Relaxed point defects in Al8Ge (I4/mmm)

Each is one defect in a periodic cell, named by the atoms that it adds and removes. Nearby atoms may have rearranged, and its site needn't be the most stable one. Unless it was free, the lattice is the bulk crystal's, which may come from another functional.

One interstitial Ge atom (Al64Ge9), relaxed in r2SCAN with the lattice free:
73
Lattice="0 8.5517 -8.1406 -8.5517 0 -8.1406 -17.1034 17.1034 -16.2812" pbc="T T T"
Al -24.223 24.21 -30.467
Al -22.836 22.823 -28.478
Ge -21.39 21.377 -26.47
Al -19.976 19.963 -24.489
Al -22.795 17.102 -24.369
Al -17.114 22.782 -24.369
Al -18.705 15.511 -22.52
Al -15.523 15.511 -22.52
Al -18.705 18.693 -22.52
Al -15.523 18.693 -22.52
Al -21.415 15.697 -22.365
Al -21.415 18.506 -22.365
Al -18.519 21.402 -22.365
Al -15.71 21.402 -22.365
Ge -17.114 17.102 -21.485
Al -17.114 14.217 -20.337
Al -19.935 14.281 -20.337
Al -14.294 14.281 -20.337
Al -19.999 17.102 -20.337
Al -14.229 17.102 -20.337
Al -14.294 19.922 -20.337
Al -17.114 19.986 -20.337
Ge -17.114 17.102 -19.189
Al -18.519 12.801 -18.309
Al -15.71 12.801 -18.309
Ge -12.838 12.826 -18.329
Al -12.814 15.697 -18.309
Al -12.814 18.506 -18.309
Al -18.705 15.511 -18.154
Al -15.523 15.511 -18.154
Al -15.523 18.693 -18.154
Al -17.114 11.421 -16.305
Al -14.253 11.412 -16.349
Al -11.424 14.24 -16.349
Al -11.433 17.102 -16.305
Al -11.433 8.55 -16.228
Al -11.424 11.412 -16.185
Al -8.563 11.421 -16.228
Al -14.253 14.24 -16.185
Ge -8.563 8.55 -16.059
Al -12.814 7.146 -14.224
Al -10.005 7.107 -14.185
Al -12.814 9.954 -14.224
Al -10.005 9.993 -14.185
Al -7.12 9.993 -14.185
Ge -12.838 12.826 -14.204
Al -9.967 12.801 -14.224
Al -7.158 12.801 -14.224
Al -11.393 5.72 -12.196
Al -8.563 5.688 -12.196
Al -11.425 8.55 -12.196
Ge -8.563 8.55 -12.196
Al -5.7 8.55 -12.196
Al -11.393 11.38 -12.196
Al -8.563 11.412 -12.196
Al -5.732 11.38 -12.196
Al -9.967 4.299 -10.168
Al -7.158 4.299 -10.168
Al -10.005 7.107 -10.207
Al -7.12 7.107 -10.207
Al -4.311 7.146 -10.168
Al -10.005 9.993 -10.207
Al -7.12 9.993 -10.207
Al -4.311 9.954 -10.168
Ge -8.563 8.55 -8.334
Al -8.563 5.679 -8.164
Al -5.701 5.688 -8.208
Al -5.692 8.55 -8.164
Al -5.701 2.86 -8.044
Al -2.873 5.688 -8.044
Ge -4.287 4.274 -6.064
Al -2.831 2.818 -4.056
Al -1.602 1.589 -1.872
